Relaxed point defects in Sc3In2Te6 (C2/m)

Each is one defect in a periodic cell, named by the atoms that it adds and removes. Nearby atoms may have rearranged, and its site needn't be the most stable one. Unless it was free, the lattice is the bulk crystal's, which may come from another functional.

One interstitial C atom (CIn12Sc18Te36), relaxed in r2SCAN with the lattice free:
67
Lattice="0.0195 -12.5715 -0.0099 -10.8404 -18.8405 -0.0061 22.9186 56.5237 -15.1483" pbc="T T T"
Sc 15.691 31.434 -15.149
Sc 15.703 35.57 -15.126
Sc 19.471 41.533 -15.137
Sc 19.29 46.129 -15.145
Sc 19.49 50.527 -15.144
Sc 22.588 52.379 -15.145
C 20.533 39.763 -14.403
Te 9.669 25.024 -13.487
Te 13.29 27.212 -13.489
Te 9.669 29.359 -13.481
Te 13.256 31.438 -13.53
Te 17.026 37.743 -13.48
Te 16.902 33.517 -13.432
Te 13.176 35.535 -13.449
Te 16.974 41.819 -13.445
Te 9.827 20.702 -12.365
In 7.278 16.75 -11.377
In 7.038 21.019 -11.396
In 10.924 23.282 -11.405
In 10.847 27.293 -11.424
In 14.418 29.379 -11.432
In 14.477 33.467 -11.368
Te 4.891 8.372 -9.378
Te 4.831 12.571 -9.261
Te 8.456 14.665 -9.301
Te 4.846 16.725 -9.303
Te 8.415 18.842 -9.26
Te 12.096 20.961 -9.278
Te 8.455 23.024 -9.326
Te 12.04 25.076 -9.335
Te 12.058 29.329 -9.309
Sc 2.451 4.138 -7.585
Sc 2.413 8.446 -7.638
Sc 6.071 10.446 -7.638
Sc 2.435 12.584 -7.598
Sc 6.039 14.688 -7.596
Sc 9.653 16.725 -7.616
Sc 6.041 18.825 -7.598
Sc 9.657 20.965 -7.606
Sc 9.627 25.116 -7.621
Te 0.042 -4.197 -5.995
Te 0.04 -0.003 -5.988
Te 3.632 6.318 -6.034
Te 7.238 8.382 -5.952
Te 3.652 10.441 -5.976
Te 7.266 12.545 -5.976
Te 3.655 2.098 -5.914
Te 0.001 4.187 -5.941
Te 7.241 16.74 -5.929
In -2.442 -8.39 -3.815
In -2.398 -4.209 -3.818
In 1.274 -2.113 -3.817
In 1.217 2.081 -3.805
In 4.845 4.281 -3.786
In 4.827 8.369 -3.626
Te -4.865 -16.781 -1.801
Te -1.149 -6.338 -1.776
Te -1.2 -2.033 -1.797
Te -1.213 -10.462 -1.667
Te -4.807 -8.33 -1.625
Te 2.391 -4.157 -1.606
Te 2.403 -0.017 -1.602
Te 2.443 4.196 -1.64
Te -4.798 -12.6 -1.522
Sc -7.209 -16.726 -0.01
Sc -0.003 -12.579 -0.016
Sc 0.016 -8.411 -0.016
